Relaxed structures from a DFT study of the aqueous cleavage of the Ga-O bond of Ga(OH)2(H2O)-OSi(OH)3 (a cluster model of a silicate of Ga) by OH⁻; 3 further explicit waters, hydrolysis

They can include metastable forms and fragments. Learned potentials proposed many of the starting structures.

The products' complex (1 Ga, 14 H, 11 O and 1 Si atoms, charge -1, singlet), relaxed in B3LYP-D4 in a continuum of water:
27
pbc="F F F"
O -2.192 0.889 0.026
Si -2.301 -0.561 -0.72
O -3.879 -0.92 -0.992
O -1.642 -0.543 -2.209
O -1.633 -1.729 0.219
Ga 1.596 0.965 -0.716
O 3.064 2.073 -0.918
O 0.811 0.409 -2.32
O 0.263 1.931 0.181
O 1.969 -0.565 0.295
O -0.19 1.649 2.831
O 0.049 -1.046 2.146
O 0.83 -2.825 -0.824
H -1.286 1.306 0.088
H -4.417 -1.203 -0.239
H -0.701 -0.193 -2.28
H 3.706 1.701 -1.541
H 1.369 -0.235 -2.782
H -1.073 -1.446 1.002
H 0.226 2.852 -0.12
H 2.869 -0.561 0.654
H 0.584 1.929 3.342
H 0.042 1.835 1.883
H 0.807 -0.896 1.522
H -0.117 -0.15 2.516
H -0.09 -2.604 -0.579
H 1.337 -2.061 -0.463
